Relaxed structures from a DFT study of N in place of O at the 180° domain wall on (11-20) in R3c LiNbO3

They can include metastable forms and reference structures, such as a clean host or a free molecule. Learned potentials proposed many of the starting structures, and made any amorphous part.

The defect with the wall at one place (Li44NNb44O131, charge -1), relaxed in r2SCAN+rVV10:
220
Lattice="9.2254 2.9541 0 -9.2254 5.9081 0 4.6119 1.4767 28.1051" pbc="T T T"
O -1.569 2.257 0.29
O 3.044 4.895 0.329
O -6.181 5.212 0.289
O -1.56 7.851 0.337
O 3.156 2.047 0.622
O -1.458 5.002 0.618
Nb 4.086 3.558 1.231
Nb -0.516 6.498 1.242
Nb -2.798 3.515 1.308
Li 0.199 3.573 1.329
Li 7.045 3.574 1.292
Nb -7.407 6.467 1.314
Li -4.42 6.532 1.334
Li 2.44 6.525 1.286
O 5.473 4.987 1.958
O 0.863 7.939 1.96
O 5.458 2.274 2.21
O 0.845 5.226 2.209
O 0.891 1.934 2.257
O -3.722 4.887 2.258
O -1.411 3.392 2.818
O -6.021 6.341 2.819
O 3.192 3.752 2.925
O -1.419 6.705 2.926
O 7.794 3.503 3.154
O 3.184 6.455 3.157
Nb -0.513 2.029 3.828
Li 2.511 2.073 3.816
Nb -5.12 4.977 3.835
Li -2.108 5.027 3.826
Nb 1.78 4.992 3.834
Li 4.776 4.977 3.844
Nb -2.836 7.949 3.828
Li 0.157 7.929 3.842
O 0.889 3.485 4.501
O -3.722 6.44 4.5
O 0.89 0.764 4.722
O -3.718 3.723 4.734
O 5.525 3.389 4.833
O 0.913 6.344 4.831
O 3.214 4.872 5.395
O -1.397 7.827 5.397
O -1.411 2.242 5.462
O -6.023 5.201 5.466
O 3.203 2.008 5.708
O -1.406 4.962 5.715
Nb 1.779 0.579 6.387
Nb -2.821 3.527 6.406
Li 0.167 3.532 6.406
Nb 4.085 3.524 6.386
Li 7.089 3.524 6.38
Li -4.438 6.485 6.391
Nb -0.526 6.482 6.387
Li 2.475 6.48 6.377
O 5.509 4.963 7.05
O 0.898 7.924 7.051
O 5.51 2.243 7.288
O 0.9 5.204 7.287
O 0.903 1.916 7.363
O -3.705 4.87 7.369
O -1.396 3.369 7.938
O -6.016 6.344 7.933
O 3.194 3.713 8.027
O -1.418 6.665 8.03
O 7.822 3.478 8.273
O 3.209 6.441 8.259
Li 2.462 2.03 8.949
Nb 6.388 2.049 8.947
Nb -5.149 5.004 8.945
Li -2.123 4.986 8.932
Nb 1.777 5.011 8.947
Li 4.782 5.017 8.946
Nb -0.511 2.019 8.971
Li 0.196 7.987 8.969
O 0.878 3.507 9.605
O -3.735 6.447 9.607
O 5.509 6.688 9.837
O 5.512 3.403 9.914
O 10.131 3.765 9.855
O 0.897 6.356 9.924
O 3.211 4.877 10.481
O -1.41 7.821 10.489
O 7.79 5.2 10.593
O 3.162 8.138 10.567
O 3.196 2.021 10.799
O -1.42 4.962 10.817
Nb 4.08 3.515 11.48
Li 7.07 3.511 11.5
Li 0.173 3.555 11.508
Li -4.45 6.524 11.535
Nb -0.538 6.473 11.495
Li 2.45 6.461 11.479
Nb 6.387 6.484 11.499
Nb 1.812 9.428 11.575
O 5.474 4.991 12.149
O 0.847 7.935 12.159
O 5.499 2.3 12.393
O 0.862 5.222 12.396
O 0.865 1.935 12.499
O -3.742 4.899 12.459
O -6.055 6.383 13.007
O -1.442 3.412 13.067
O 3.151 3.748 13.11
O -1.474 6.699 13.116
O 3.125 6.453 13.343
O 7.783 3.514 13.375
Li 2.522 2.081 14.006
Li -2.106 5.049 14.021
Li 4.714 4.997 13.997
Nb 8.721 5.006 14.038
Li 0.137 8.018 14.041
Nb 6.403 2.072 14.085
Nb 1.789 5.031 14.071
Nb 4.171 7.863 14.06
O 0.846 3.526 14.698
O -3.792 6.507 14.691
O 5.359 3.423 14.998
O 9.975 3.742 15.032
O 0.743 6.372 14.99
N 5.367 6.688 15.009
O 3.072 4.849 15.623
O -1.537 7.813 15.619
O 7.722 5.164 15.689
O 3.055 8.136 15.657
O 2.976 2.119 15.964
O -1.627 5.083 15.975
Nb 6.578 6.524 16.49
Li 1.337 3.549 16.642
Li 8.303 3.526 16.631
Nb 4.319 3.604 16.639
Nb -0.3 6.542 16.635
Li 3.641 6.493 16.624
Nb 2.027 9.476 16.568
Li -3.284 6.502 16.65
O 5.266 5.081 17.312
O 0.646 8.047 17.281
O 5.244 2.23 17.596
O 9.913 4.85 17.55
O 0.643 5.19 17.593
O 5.307 7.805 17.569
O 2.934 3.727 18.161
O -1.678 6.678 18.159
O 7.566 6.285 18.314
O 2.938 9.264 18.264
O 7.584 3.594 18.504
O 2.957 6.567 18.498
Li 3.625 2.082 19.144
Li -1.014 5.035 19.144
Nb 8.931 5.141 19.127
Nb 6.647 2.129 19.16
Nb 2.036 5.083 19.168
Li 5.979 5.116 19.165
Nb 4.351 8.035 19.165
Li 1.329 8.07 19.163
O -3.992 6.588 19.844
O 0.648 3.642 19.852
O 5.25 3.406 20.066
O 0.633 6.359 20.066
O 9.83 3.745 20.203
O 5.223 6.686 20.191
O 2.919 8.146 20.743
O 2.94 4.874 20.806
O 7.538 5.186 20.769
O -1.687 7.81 20.807
O 2.938 2.152 21.053
O -1.682 5.097 21.055
Li 1.355 3.589 21.733
Nb 4.353 3.59 21.72
Li 8.279 3.58 21.692
Li -3.257 6.54 21.725
Nb -0.264 6.542 21.721
Li 3.664 6.54 21.71
Nb 6.657 6.534 21.717
Nb 2.011 9.502 21.666
O 5.232 5.104 22.401
O 0.613 8.052 22.399
O 5.238 7.827 22.646
O 5.227 2.244 22.703
O 9.858 4.881 22.659
O 0.61 5.195 22.705
O 2.914 3.731 23.266
O -1.7 6.684 23.27
O 7.539 6.355 23.392
O 2.917 9.293 23.371
O 7.549 3.631 23.603
O 2.935 6.579 23.603
Li 3.643 2.136 24.256
Li -0.955 5.095 24.265
Nb 2.042 5.08 24.273
Li 5.919 5.056 24.29
Nb 8.945 5.094 24.278
Nb -2.569 8.037 24.272
Li 1.316 8.014 24.278
Nb 4.31 8.072 24.255
O -3.978 6.58 24.946
O 0.639 3.621 24.954
O 5.243 3.37 25.179
O 0.63 6.324 25.179
O 9.839 3.73 25.295
O 5.221 6.696 25.291
O 2.975 4.845 25.896
O 7.537 5.185 25.851
O -1.638 7.803 25.896
O 2.925 8.14 25.851
O 12.182 5.089 26.147
O 7.57 8.048 26.146
Li 1.379 3.544 26.814
Li 8.236 3.549 26.775
Nb 11.23 3.604 26.798
Li -3.237 6.502 26.812
Li 3.622 6.503 26.765
Nb 6.599 6.566 26.772
Nb 4.338 3.571 26.865
Nb -0.276 6.529 26.864
O 5.273 5.073 27.484
O 0.664 8.027 27.488
O 5.382 2.224 27.771
O 10.001 4.864 27.819
O 0.768 5.178 27.769
O 5.389 7.821 27.82

The defect with the wall at one place (Li44NNb44O131, charge -1), relaxed in r2SCAN+rVV10:
220
Lattice="9.2254 2.9541 0 -9.2254 5.9081 0 4.6119 1.4767 28.1051" pbc="T T T"
O -1.573 2.263 0.297
O 3.038 4.9 0.331
O -6.185 5.22 0.296
O -1.565 7.857 0.341
O 3.149 2.053 0.623
O -1.464 5.007 0.621
Nb 4.08 3.566 1.228
Nb -0.518 6.503 1.238
Nb -2.806 3.518 1.303
Li 0.191 3.575 1.328
Li 7.039 3.58 1.292
Nb -7.419 6.471 1.303
Li -4.43 6.536 1.331
Li 2.435 6.532 1.282
O 5.467 4.99 1.959
O 0.857 7.945 1.963
O 5.451 2.277 2.211
O 0.837 5.229 2.211
O 0.886 1.939 2.262
O -3.727 4.893 2.261
O -1.417 3.398 2.821
O -6.028 6.35 2.822
O 3.188 3.759 2.927
O -1.423 6.714 2.929
O 7.786 3.508 3.158
O 3.175 6.461 3.156
Nb -0.517 2.036 3.822
Li 2.504 2.079 3.811
Nb -5.129 4.988 3.825
Li -2.114 5.034 3.819
Nb 1.776 4.995 3.831
Li 4.77 4.977 3.839
Nb -2.841 7.949 3.824
Li 0.154 7.932 3.84
O 0.887 3.489 4.503
O -3.725 6.441 4.501
O 0.884 0.765 4.725
O -3.726 3.72 4.729
O 5.519 3.39 4.837
O 0.907 6.345 4.836
O 3.208 4.878 5.399
O -1.404 7.832 5.402
O -1.41 2.25 5.464
O -6.024 5.205 5.466
O 3.198 2.014 5.709
O -1.413 4.968 5.714
Nb 1.777 0.578 6.384
Nb -2.829 3.528 6.39
Li 0.162 3.529 6.397
Nb 4.082 3.53 6.381
Li 7.086 3.533 6.377
Li -4.445 6.484 6.388
Nb -0.532 6.488 6.383
Li 2.472 6.488 6.374
O 5.511 4.964 7.049
O 0.899 7.921 7.051
O 5.503 2.242 7.292
O 0.89 5.199 7.292
O 0.905 1.915 7.364
O -3.707 4.87 7.363
O -1.398 3.376 7.938
O -6.014 6.343 7.932
O 3.2 3.72 8.033
O -1.413 6.671 8.037
O 7.819 3.476 8.276
O 3.202 6.437 8.264
Li 2.472 2.038 8.944
Nb 6.384 2.05 8.942
Nb -5.146 5.001 8.939
Li -2.125 4.992 8.932
Nb 1.772 5.008 8.94
Li 4.791 5.012 8.939
Nb -0.521 2.033 8.958
Li 0.193 7.976 8.956
O 0.888 3.495 9.603
O -3.728 6.443 9.603
O 5.513 6.678 9.826
O 5.507 3.395 9.925
O 10.135 3.744 9.851
O 0.894 6.347 9.935
O 3.201 4.88 10.502
O -1.416 7.826 10.51
O 7.803 5.198 10.583
O 3.174 8.14 10.562
O 3.203 2.024 10.812
O -1.414 4.966 10.823
Li 0.15 3.536 11.499
Nb 4.075 3.534 11.487
Li 7.077 3.538 11.5
Nb 11.02 3.531 11.545
Li -4.466 6.507 11.522
Nb -0.543 6.486 11.499
Li 2.454 6.485 11.48
Nb 6.373 6.503 11.502
O 5.492 4.975 12.149
O 0.871 7.923 12.162
O 5.508 2.275 12.402
O -3.735 4.903 12.433
O 0.868 5.198 12.408
O 0.888 1.934 12.483
O -1.414 3.39 13.045
O -6.016 6.355 12.999
O 3.186 3.726 13.146
O -1.434 6.675 13.15
O 7.81 3.492 13.387
O 3.135 6.441 13.354
Li -2.135 5.002 14.048
Li 4.762 4.979 14.032
Nb 8.701 5 14.048
Li 2.504 2.017 14.059
Nb 6.384 2.048 14.06
Nb 1.768 4.998 14.052
Nb 4.091 7.889 14.073
Li 0.183 7.99 14.077
O 0.863 3.505 14.722
O -3.774 6.489 14.704
N 5.472 6.708 14.912
O 10.11 3.761 14.962
O 5.489 3.396 15.059
O 0.874 6.345 15.062
O 3.165 4.873 15.625
O -1.433 7.835 15.628
O 7.8 5.217 15.701
O 3.126 8.187 15.67
O 3.178 2.031 15.955
O -1.429 4.978 15.956
Nb 6.367 6.49 16.494
Li 0.133 3.58 16.594
Nb 4.122 3.551 16.612
Li 7.106 3.578 16.584
Nb 11.033 3.558 16.64
Li -4.466 6.545 16.581
Nb -0.5 6.485 16.604
Li 2.481 6.528 16.573
O 5.463 4.975 17.264
O 0.85 7.956 17.258
O 5.365 2.253 17.603
O 9.998 4.896 17.572
O 0.755 5.218 17.605
O 5.385 7.854 17.56
O 3.077 3.698 18.243
O -1.536 6.65 18.237
O 3.08 9.273 18.195
O 7.725 6.311 18.265
O 7.614 3.576 18.531
O 2.988 6.546 18.523
Nb 2.024 5.057 19.149
Nb -2.59 8.012 19.14
Li 3.68 2.044 19.186
Li -0.943 5.025 19.195
Li 5.944 5.049 19.181
Nb 8.907 5.136 19.171
Li 1.332 7.995 19.207
Nb 4.359 8.021 19.151
O 0.692 3.61 19.88
O -3.958 6.563 19.855
O 5.296 3.379 20.103
O 0.676 6.328 20.108
O 9.872 3.701 20.2
O 5.262 6.658 20.17
O 2.954 8.145 20.725
O 2.961 4.849 20.823
O 7.564 5.179 20.758
O -1.67 7.781 20.825
O 2.969 2.132 21.062
O -1.654 5.076 21.062
Li 1.376 3.604 21.747
Nb 4.353 3.606 21.725
Li 8.272 3.555 21.695
Li 3.656 6.523 21.697
Nb 6.655 6.542 21.716
Li -3.248 6.561 21.728
Nb -0.265 6.56 21.734
Nb 2.023 9.496 21.653
O 5.249 5.103 22.41
O 0.634 8.05 22.416
O 5.256 7.82 22.64
O 5.226 2.246 22.726
O 9.877 4.876 22.656
O 0.607 5.193 22.73
O 2.918 3.722 23.281
O -1.697 6.673 23.287
O 7.548 6.342 23.386
O 2.929 9.279 23.373
O 7.56 3.625 23.605
O 2.947 6.571 23.602
Nb 4.312 8.075 24.249
Li 3.649 2.129 24.252
Li -0.945 5.086 24.265
Nb 2.038 5.079 24.266
Li 5.932 5.057 24.293
Nb 8.955 5.091 24.27
Nb -2.573 8.037 24.267
Li 1.33 8.018 24.286
O 0.637 3.617 24.959
O -3.976 6.574 24.952
O 5.249 3.375 25.188
O 0.638 6.331 25.189
O 9.841 3.729 25.296
O 5.222 6.694 25.292
O 2.968 4.846 25.903
O 7.539 5.189 25.85
O -1.644 7.803 25.903
O 2.929 8.143 25.851
O 12.182 5.089 26.147
O 7.571 8.049 26.149
Li 1.37 3.55 26.814
Li 8.231 3.553 26.773
Nb 11.23 3.606 26.798
Li -3.242 6.508 26.812
Li 3.617 6.508 26.764
Nb 6.598 6.566 26.766
Nb 4.328 3.586 26.858
Nb -0.282 6.54 26.858
O 5.27 5.078 27.489
O 0.662 8.032 27.492
O 5.37 2.229 27.774
O 9.998 4.868 27.821
O 0.758 5.183 27.773
O 5.386 7.826 27.823
